Relaxed structures from a DFT study of the hcp Ru(0001) / 3.5 N atoms per nm² / hcp Ru(0001) junction

They can include metastable forms and reference structures, such as a clean host or a free molecule. Learned potentials proposed many of the starting structures, and made any amorphous part.

The stack (2 N and 90 Ru atoms), relaxed in r2SCAN under constraints:
92
Lattice="8.113 0 0 -4.0565 7.0261 0 0 0 33" pbc="T T F"
Ru 0 1.561 6.5
Ru 2.704 1.561 6.5
Ru 5.409 1.561 6.5
Ru -1.352 3.903 6.5
Ru 1.352 3.903 6.5
Ru 4.057 3.903 6.5
Ru -2.704 6.245 6.5
Ru 0 6.245 6.5
Ru 2.704 6.245 6.5
Ru 0 0 8.631
Ru 2.704 0 8.631
Ru 5.409 0 8.631
Ru -1.352 2.342 8.631
Ru 1.352 2.342 8.631
Ru 4.057 2.342 8.631
Ru -2.704 4.684 8.631
Ru 0 4.684 8.631
Ru 2.704 4.684 8.631
Ru -1.353 3.904 10.735
Ru 4.051 3.899 10.743
Ru -2.703 6.252 10.742
Ru 0 1.554 10.755
Ru 2.712 1.558 10.752
Ru 5.401 1.553 10.76
Ru 1.359 3.908 10.754
Ru 2.702 6.247 10.768
Ru 0.003 6.255 10.76
Ru 5.366 4.708 12.844
Ru 5.409 0 12.929
Ru 1.364 2.335 12.869
Ru 4.06 2.342 12.92
Ru 6.747 2.305 12.853
Ru 0.023 4.713 12.853
Ru 2.727 4.69 12.916
Ru -1.352 7.022 12.92
Ru 4.062 7.002 12.917
Ru -1.37 3.913 14.773
Ru -0.122 1.478 14.964
Ru 2.802 1.505 15
Ru 1.363 4.052 14.962
Ru 5.411 1.576 15.124
Ru 4.068 3.908 15.11
Ru -2.701 6.233 15.111
Ru -0.013 6.236 15.126
Ru 2.741 6.224 15.159
N 1.313 2.367 15.805
N -1.282 3.866 16.637
Ru 2.731 0 17.332
Ru 5.402 0.008 17.284
Ru 4.075 2.325 17.332
Ru 2.733 4.657 17.318
Ru -4.013 7.023 17.317
Ru 5.341 4.728 17.442
Ru 6.781 2.18 17.48
Ru 0.152 4.754 17.478
Ru 1.4 2.319 17.669
Ru 5.416 1.542 19.526
Ru 4.083 3.89 19.523
Ru -2.674 6.236 19.523
Ru 2.735 6.233 19.514
Ru 0.024 6.257 19.526
Ru 0.007 1.519 19.59
Ru 2.777 1.525 19.599
Ru -1.333 3.898 19.573
Ru 1.396 3.927 19.589
Ru -1.328 2.325 21.689
Ru 1.383 2.329 21.708
Ru 4.093 2.334 21.7
Ru -2.681 4.675 21.691
Ru 0.031 4.679 21.687
Ru 2.742 4.679 21.683
Ru -4.029 7.003 21.683
Ru -1.323 7.007 21.7
Ru 1.385 7.012 21.675
Ru 0.03 1.548 23.812
Ru 2.735 1.548 23.812
Ru 5.439 1.548 23.812
Ru -1.322 3.89 23.812
Ru 1.383 3.89 23.812
Ru 4.087 3.89 23.812
Ru -2.674 6.233 23.812
Ru 0.03 6.233 23.812
Ru 2.735 6.233 23.812
Ru -1.322 2.329 25.943
Ru 1.383 2.329 25.943
Ru 4.087 2.329 25.943
Ru -2.674 4.671 25.943
Ru 0.03 4.671 25.943
Ru 2.735 4.671 25.943
Ru -4.026 7.013 25.943
Ru -1.322 7.013 25.943
Ru 1.383 7.013 25.943

The stack (2 N and 90 Ru atoms), relaxed in r2SCAN under constraints:
92
Lattice="8.113 0 0 -4.0565 7.0261 0 0 0 33" pbc="T T F"
Ru 0 1.561 6.5
Ru 2.704 1.561 6.5
Ru 5.409 1.561 6.5
Ru -1.352 3.903 6.5
Ru 1.352 3.903 6.5
Ru 4.057 3.903 6.5
Ru -2.704 6.245 6.5
Ru 0 6.245 6.5
Ru 2.704 6.245 6.5
Ru 0 0 8.631
Ru 2.704 0 8.631
Ru 5.409 0 8.631
Ru -1.352 2.342 8.631
Ru 1.352 2.342 8.631
Ru 4.057 2.342 8.631
Ru -2.704 4.684 8.631
Ru 0 4.684 8.631
Ru 2.704 4.684 8.631
Ru 2.706 1.564 10.747
Ru 5.408 1.563 10.737
Ru 4.057 3.904 10.747
Ru -0.003 1.571 10.755
Ru -1.351 3.905 10.751
Ru 1.347 3.908 10.755
Ru -2.703 6.247 10.752
Ru 0.001 6.247 10.752
Ru 2.697 6.247 10.755
Ru -0.002 0.005 12.855
Ru 2.718 0 12.883
Ru 5.389 0.019 12.9
Ru 4.065 2.341 12.883
Ru 1.359 2.353 12.891
Ru 6.737 2.355 12.899
Ru -2.696 4.678 12.882
Ru -0.01 4.694 12.888
Ru 2.702 4.678 12.893
Ru 2.714 1.495 15.049
Ru -0.025 1.686 14.952
Ru 4.123 3.933 15.049
Ru -2.578 6.176 14.971
Ru 2.587 6.211 14.954
Ru 5.416 1.561 15.088
Ru -1.374 3.897 15.139
Ru 1.29 3.943 15.057
Ru -0.003 6.272 15.139
N 0.001 0.004 15.786
N 2.717 3.119 16.25
Ru 4.151 2.294 17.345
Ru -1.345 2.353 17.301
Ru -2.673 4.697 17.336
Ru -0.03 4.707 17.302
Ru -1.344 6.997 17.335
Ru 1.349 7.022 17.304
Ru 1.26 2.31 17.362
Ru 2.692 4.785 17.36
Ru -4.045 7.022 17.649
Ru 2.716 1.563 19.489
Ru 5.413 1.562 19.504
Ru -1.353 3.904 19.472
Ru 1.345 3.91 19.484
Ru 4.062 3.895 19.491
Ru -2.657 6.221 19.54
Ru 0.001 6.25 19.472
Ru -0.007 1.607 19.56
Ru 2.664 6.233 19.559
Ru 2.714 0.002 21.641
Ru 5.398 0.004 21.648
Ru 1.36 2.347 21.637
Ru 4.06 2.342 21.64
Ru -1.358 2.352 21.648
Ru -2.7 4.678 21.641
Ru 0 4.686 21.63
Ru 2.706 4.678 21.637
Ru -4.05 7.024 21.651
Ru 0.003 1.561 23.766
Ru 2.707 1.561 23.766
Ru 5.411 1.561 23.766
Ru -1.349 3.903 23.766
Ru 1.355 3.903 23.766
Ru 4.059 3.903 23.766
Ru -2.702 6.245 23.766
Ru 0.003 6.245 23.766
Ru 2.707 6.245 23.766
Ru 0.003 0 25.897
Ru 2.707 0 25.897
Ru 5.411 0 25.897
Ru -1.349 2.342 25.897
Ru 1.355 2.342 25.897
Ru 4.059 2.342 25.897
Ru -2.702 4.684 25.897
Ru 0.003 4.684 25.897
Ru 2.707 4.684 25.897

The stack (2 N and 90 Ru atoms), relaxed in r2SCAN under constraints:
92
Lattice="8.113 0 0 -4.0565 7.0261 0 0 0 33" pbc="T T F"
Ru 0 1.561 6.5
Ru 2.704 1.561 6.5
Ru 5.409 1.561 6.5
Ru -1.352 3.903 6.5
Ru 1.352 3.903 6.5
Ru 4.057 3.903 6.5
Ru -2.704 6.245 6.5
Ru 0 6.245 6.5
Ru 2.704 6.245 6.5
Ru 0 0 8.631
Ru 2.704 0 8.631
Ru 5.409 0 8.631
Ru -1.352 2.342 8.631
Ru 1.352 2.342 8.631
Ru 4.057 2.342 8.631
Ru -2.704 4.684 8.631
Ru 0 4.684 8.631
Ru 2.704 4.684 8.631
Ru 2.708 1.562 10.749
Ru 5.411 1.56 10.744
Ru 4.059 3.901 10.749
Ru -2.7 6.244 10.747
Ru 0 1.564 10.753
Ru -1.35 3.901 10.77
Ru 1.353 3.904 10.767
Ru 0.004 6.246 10.77
Ru 2.703 6.246 10.754
Ru -4.046 7.02 12.843
Ru 5.408 0.004 12.903
Ru 1.359 2.333 12.897
Ru 4.064 2.338 12.877
Ru 6.758 2.341 12.903
Ru -2.699 4.687 12.88
Ru 0 4.684 12.883
Ru 2.715 4.682 12.897
Ru -1.352 7.02 12.88
Ru 2.74 1.586 15.044
Ru 5.383 1.578 15.022
Ru 0.006 1.651 14.993
Ru 1.379 3.89 15.019
Ru 4.054 3.863 15.044
Ru -2.614 6.194 14.993
Ru 2.631 6.197 14.993
Ru -1.353 3.893 15.084
Ru 0.011 6.256 15.082
N -4.038 7.018 16.166
Ru -0.091 3.091 17.209
Ru 2.82 3.057 17.192
Ru 1.334 5.561 17.209
Ru 4.051 0.746 17.339
Ru 5.437 3.145 17.339
Ru -1.347 5.462 17.316
Ru 1.444 0.781 17.361
Ru 6.705 0.814 17.39
Ru 4.103 5.387 17.36
N 1.374 3.892 18.233
Ru 5.423 0.013 19.495
Ru 1.37 2.276 19.539
Ru 4.089 2.327 19.519
Ru 6.761 2.328 19.494
Ru -2.688 4.681 19.479
Ru -0.032 4.706 19.549
Ru 2.775 4.707 19.538
Ru -4.046 7.024 19.536
Ru -1.338 7.019 19.479
Ru 4.077 0.775 21.641
Ru 2.731 3.11 21.648
Ru 5.426 3.114 21.641
Ru 1.37 0.767 21.67
Ru 6.773 0.776 21.656
Ru 0.01 3.113 21.665
Ru -1.338 5.46 21.674
Ru 1.368 5.466 21.664
Ru 4.08 5.461 21.669
Ru -1.334 2.335 23.775
Ru 1.371 2.335 23.775
Ru 4.075 2.335 23.775
Ru -2.686 4.677 23.775
Ru 0.019 4.677 23.775
Ru 2.723 4.677 23.775
Ru -4.038 7.019 23.775
Ru -1.334 7.019 23.775
Ru 1.371 7.019 23.775
Ru 1.371 0.774 25.906
Ru 4.075 0.774 25.906
Ru 6.779 0.774 25.906
Ru 0.019 3.116 25.906
Ru 2.723 3.116 25.906
Ru 5.427 3.116 25.906
Ru -1.334 5.458 25.906
Ru 1.371 5.458 25.906
Ru 4.075 5.458 25.906

One of the parted halves (1 N and 45 Ru atoms), relaxed in r2SCAN with the first 18 atoms held:
46
Lattice="8.113 0 0 -4.0565 7.0261 0 0 0 33" pbc="T T F"
Ru 0.008 -0.001 23.766
Ru 2.713 -0.001 23.766
Ru 5.417 -0.001 23.766
Ru -1.344 2.341 23.766
Ru 1.36 2.341 23.766
Ru 4.065 2.341 23.766
Ru -2.696 4.683 23.766
Ru 0.008 4.683 23.766
Ru 2.713 4.683 23.766
Ru 1.36 0.78 25.897
Ru 4.065 0.78 25.897
Ru 6.769 0.78 25.897
Ru 0.008 3.122 25.897
Ru 2.713 3.122 25.897
Ru 5.417 3.122 25.897
Ru -1.344 5.464 25.897
Ru 1.36 5.464 25.897
Ru 4.065 5.464 25.897
N -4.048 7.023 16.399
Ru 1.43 0.824 17.371
Ru 4.065 0.769 17.424
Ru 6.7 0.824 17.372
Ru 2.7 3.132 17.424
Ru 5.431 3.132 17.424
Ru 0.009 3.189 17.449
Ru -1.285 5.432 17.448
Ru 1.302 5.433 17.448
Ru 4.066 5.382 17.372
Ru 0.008 0.001 19.546
Ru 2.705 0.003 19.475
Ru 5.424 0.004 19.474
Ru -1.344 2.335 19.475
Ru 1.361 2.336 19.475
Ru 4.065 2.341 19.492
Ru -2.703 4.687 19.476
Ru 0.008 4.684 19.492
Ru 2.719 4.688 19.476
Ru 1.365 0.785 21.635
Ru 4.065 0.777 21.629
Ru 6.765 0.785 21.636
Ru 2.71 3.125 21.628
Ru 5.42 3.125 21.628
Ru 4.065 5.462 21.634
Ru 0.008 3.125 21.654
Ru -1.344 5.466 21.654
Ru 1.361 5.466 21.654

One of the parted halves (2 N and 45 Ru atoms), relaxed in r2SCAN with the first 18 atoms held:
47
Lattice="8.113 0 0 -4.0565 7.0261 0 0 0 33" pbc="T T F"
Ru 0.008 -0.001 23.766
Ru 2.713 -0.001 23.766
Ru 5.417 -0.001 23.766
Ru -1.344 2.341 23.766
Ru 1.36 2.341 23.766
Ru 4.065 2.341 23.766
Ru -2.696 4.683 23.766
Ru 0.008 4.683 23.766
Ru 2.713 4.683 23.766
Ru 1.36 0.78 25.897
Ru 4.065 0.78 25.897
Ru 6.769 0.78 25.897
Ru 0.008 3.122 25.897
Ru 2.713 3.122 25.897
Ru 5.417 3.122 25.897
Ru -1.344 5.464 25.897
Ru 1.36 5.464 25.897
Ru 4.065 5.464 25.897
N 0.009 4.678 16.367
N -4.048 7.022 16.374
Ru 1.432 0.823 17.36
Ru 4.065 0.848 17.438
Ru 6.698 0.823 17.36
Ru 0.008 3.085 17.397
Ru 2.773 3.089 17.437
Ru 5.357 3.089 17.438
Ru 4.065 5.379 17.358
Ru -1.372 5.482 17.395
Ru 1.389 5.482 17.395
Ru 2.703 0.003 19.466
Ru 5.426 0.003 19.466
Ru -1.342 2.334 19.466
Ru 1.359 2.333 19.466
Ru 4.065 2.341 19.493
Ru -2.703 4.69 19.466
Ru 0.008 4.685 19.508
Ru 2.72 4.69 19.466
Ru 0.008 0.001 19.56
Ru 1.367 0.785 21.634
Ru 4.065 0.776 21.65
Ru 6.763 0.785 21.634
Ru 2.708 3.126 21.65
Ru 5.422 3.126 21.65
Ru 4.065 5.457 21.634
Ru 0.008 3.125 21.654
Ru -1.343 5.464 21.654
Ru 1.359 5.464 21.654

One of the parted halves (1 N and 45 Ru atoms), relaxed in r2SCAN with the first 18 atoms held:
46
Lattice="8.113 0 0 -4.0565 7.0261 0 0 0 33" pbc="T T F"
Ru 0 1.561 6.5
Ru 2.704 1.561 6.5
Ru 5.409 1.561 6.5
Ru -1.352 3.903 6.5
Ru 1.352 3.903 6.5
Ru 4.057 3.903 6.5
Ru -2.704 6.245 6.5
Ru 0 6.245 6.5
Ru 2.704 6.245 6.5
Ru 0 0 8.631
Ru 2.704 0 8.631
Ru 5.409 0 8.631
Ru -1.352 2.342 8.631
Ru 1.352 2.342 8.631
Ru 4.057 2.342 8.631
Ru -2.704 4.684 8.631
Ru 0 4.684 8.631
Ru 2.704 4.684 8.631
Ru 2.704 1.559 10.742
Ru 5.409 1.559 10.742
Ru 4.057 3.901 10.743
Ru 0 1.564 10.762
Ru -1.355 3.9 10.768
Ru 1.355 3.9 10.769
Ru -2.7 6.241 10.761
Ru 0 6.249 10.767
Ru 2.7 6.241 10.761
Ru -1.345 2.338 12.92
Ru 1.346 2.338 12.92
Ru 4.056 2.342 12.905
Ru -2.704 4.69 12.922
Ru 0 4.685 12.905
Ru 2.704 4.69 12.922
Ru -4.056 7.025 12.85
Ru -1.36 7.022 12.922
Ru 1.36 7.022 12.922
Ru 2.763 1.592 14.949
Ru 5.35 1.593 14.948
Ru 4.056 3.837 14.948
Ru 0 1.645 15.025
Ru -1.366 3.894 14.973
Ru 1.365 3.894 14.973
Ru -2.634 6.202 15.026
Ru 2.636 6.203 15.025
Ru 0 6.258 14.973
N 0.001 0.003 15.996

One of the parted halves (1 N and 45 Ru atoms), relaxed in r2SCAN with the first 18 atoms held:
46
Lattice="8.113 0 0 -4.0565 7.0261 0 0 0 33" pbc="T T F"
Ru 0.008 -0.001 23.766
Ru 2.713 -0.001 23.766
Ru 5.417 -0.001 23.766
Ru -1.344 2.341 23.766
Ru 1.36 2.341 23.766
Ru 4.065 2.341 23.766
Ru -2.696 4.683 23.766
Ru 0.008 4.683 23.766
Ru 2.713 4.683 23.766
Ru 1.36 0.78 25.897
Ru 4.065 0.78 25.897
Ru 6.769 0.78 25.897
Ru 0.008 3.122 25.897
Ru 2.713 3.122 25.897
Ru 5.417 3.122 25.897
Ru -1.344 5.464 25.897
Ru 1.36 5.464 25.897
Ru 4.065 5.464 25.897
N 0.009 4.681 16.401
Ru 1.374 0.789 17.424
Ru 4.065 0.847 17.449
Ru 6.755 0.789 17.424
Ru 0.008 3.039 17.373
Ru 2.771 3.09 17.449
Ru 5.358 3.091 17.449
Ru -1.414 5.506 17.372
Ru 1.431 5.507 17.372
Ru 4.065 5.451 17.423
Ru -1.338 2.345 19.476
Ru 1.354 2.345 19.476
Ru 4.064 2.341 19.492
Ru -2.689 4.688 19.475
Ru 0.008 4.685 19.545
Ru 2.705 4.687 19.474
Ru -4.049 7.025 19.492
Ru -1.345 7.02 19.475
Ru 1.361 7.02 19.475
Ru 1.363 0.783 21.628
Ru 6.766 0.783 21.628
Ru 0.008 3.119 21.634
Ru -1.349 5.469 21.635
Ru 1.365 5.469 21.635
Ru 4.065 5.461 21.629
Ru 4.065 0.783 21.654
Ru 2.712 3.124 21.654
Ru 5.418 3.124 21.654

One of the parted halves (2 N and 45 Ru atoms), relaxed in r2SCAN with the first 18 atoms held:
47
Lattice="8.113 0 0 -4.0565 7.0261 0 0 0 33" pbc="T T F"
Ru 0 1.561 6.5
Ru 2.704 1.561 6.5
Ru 5.409 1.561 6.5
Ru -1.352 3.903 6.5
Ru 1.352 3.903 6.5
Ru 4.057 3.903 6.5
Ru -2.704 6.245 6.5
Ru 0 6.245 6.5
Ru 2.704 6.245 6.5
Ru 0 0 8.631
Ru 2.704 0 8.631
Ru 5.409 0 8.631
Ru -1.352 2.342 8.631
Ru 1.352 2.342 8.631
Ru 4.057 2.342 8.631
Ru -2.704 4.684 8.631
Ru 0 4.684 8.631
Ru 2.704 4.684 8.631
Ru 0 1.558 10.743
Ru 2.7 1.558 10.747
Ru 5.413 1.558 10.747
Ru 4.057 3.908 10.747
Ru -2.706 6.246 10.743
Ru 2.706 6.246 10.743
Ru -1.359 3.899 10.763
Ru 1.359 3.899 10.762
Ru 0 6.252 10.763
Ru 0 4.683 12.836
Ru 4.057 2.342 12.904
Ru -1.35 2.35 12.931
Ru 1.35 2.35 12.931
Ru -2.695 4.68 12.931
Ru 2.695 4.68 12.931
Ru -1.345 7.019 12.931
Ru 1.345 7.019 12.931
Ru 4.057 7.024 12.888
Ru 0 1.598 15
Ru 2.765 1.595 14.959
Ru 5.349 1.595 14.959
Ru 4.057 3.835 14.959
Ru -1.423 3.861 15.037
Ru 1.424 3.861 15.037
Ru -2.676 6.228 15.002
Ru 2.677 6.228 15.001
Ru 0 6.331 15.038
N 0 0.005 16.03
N 0 4.688 16.022

One of the parted halves (45 Ru atoms), relaxed in r2SCAN with the first 18 atoms held:
45
Lattice="8.113 0 0 -4.0565 7.0261 0 0 0 33" pbc="T T F"
Ru 0.008 -0.001 23.766
Ru 2.713 -0.001 23.766
Ru 5.417 -0.001 23.766
Ru -1.344 2.341 23.766
Ru 1.36 2.341 23.766
Ru 4.065 2.341 23.766
Ru -2.696 4.683 23.766
Ru 0.008 4.683 23.766
Ru 2.713 4.683 23.766
Ru 1.36 0.78 25.897
Ru 4.065 0.78 25.897
Ru 6.769 0.78 25.897
Ru 0.008 3.122 25.897
Ru 2.713 3.122 25.897
Ru 5.417 3.122 25.897
Ru -1.344 5.464 25.897
Ru 1.36 5.464 25.897
Ru 4.065 5.464 25.897
Ru 1.36 0.781 17.436
Ru 4.065 0.781 17.436
Ru 6.769 0.781 17.436
Ru 0.008 3.123 17.436
Ru 2.712 3.123 17.436
Ru 5.417 3.124 17.436
Ru -1.344 5.465 17.436
Ru 1.36 5.465 17.436
Ru 4.065 5.465 17.436
Ru 0.008 0 19.488
Ru 2.713 0 19.488
Ru 5.417 0 19.488
Ru -1.344 2.342 19.488
Ru 1.36 2.342 19.488
Ru 4.065 2.342 19.488
Ru -2.696 4.684 19.488
Ru 0.008 4.684 19.488
Ru 2.713 4.684 19.488
Ru 1.36 0.783 21.635
Ru 4.065 0.783 21.635
Ru 6.769 0.783 21.635
Ru 0.008 3.125 21.635
Ru 2.713 3.125 21.635
Ru 5.417 3.125 21.635
Ru -1.344 5.467 21.635
Ru 1.361 5.467 21.635
Ru 4.065 5.467 21.635

One of the parted halves (2 N and 45 Ru atoms), relaxed in r2SCAN with the first 18 atoms held:
47
Lattice="8.113 0 0 -4.0565 7.0261 0 0 0 33" pbc="T T F"
Ru 0.008 -0.001 23.766
Ru 2.713 -0.001 23.766
Ru 5.417 -0.001 23.766
Ru -1.344 2.341 23.766
Ru 1.36 2.341 23.766
Ru 4.065 2.341 23.766
Ru -2.696 4.683 23.766
Ru 0.008 4.683 23.766
Ru 2.713 4.683 23.766
Ru 1.36 0.78 25.897
Ru 4.065 0.78 25.897
Ru 6.769 0.78 25.897
Ru 0.008 3.122 25.897
Ru 2.713 3.122 25.897
Ru 5.417 3.122 25.897
Ru -1.344 5.464 25.897
Ru 1.36 5.464 25.897
Ru 4.065 5.464 25.897
N 4.066 2.335 16.368
N 0.009 4.678 16.375
Ru 1.301 0.745 17.438
Ru 4.065 0.742 17.397
Ru 6.83 0.746 17.437
Ru 0.009 3.035 17.359
Ru 2.685 3.138 17.396
Ru 5.446 3.139 17.396
Ru -1.414 5.505 17.361
Ru 1.432 5.505 17.36
Ru 4.065 5.532 17.438
Ru -1.336 2.348 19.466
Ru 1.353 2.347 19.466
Ru 4.065 2.343 19.509
Ru -2.687 4.687 19.466
Ru 2.704 4.687 19.466
Ru -4.048 7.024 19.493
Ru -1.342 7.017 19.466
Ru 1.359 7.017 19.466
Ru 0.008 4.685 19.561
Ru 1.365 0.783 21.65
Ru 6.765 0.783 21.65
Ru 0.008 3.115 21.635
Ru -1.35 5.468 21.634
Ru 1.367 5.468 21.634
Ru 4.065 5.46 21.65
Ru 4.065 0.783 21.654
Ru 2.714 3.121 21.654
Ru 5.416 3.121 21.654
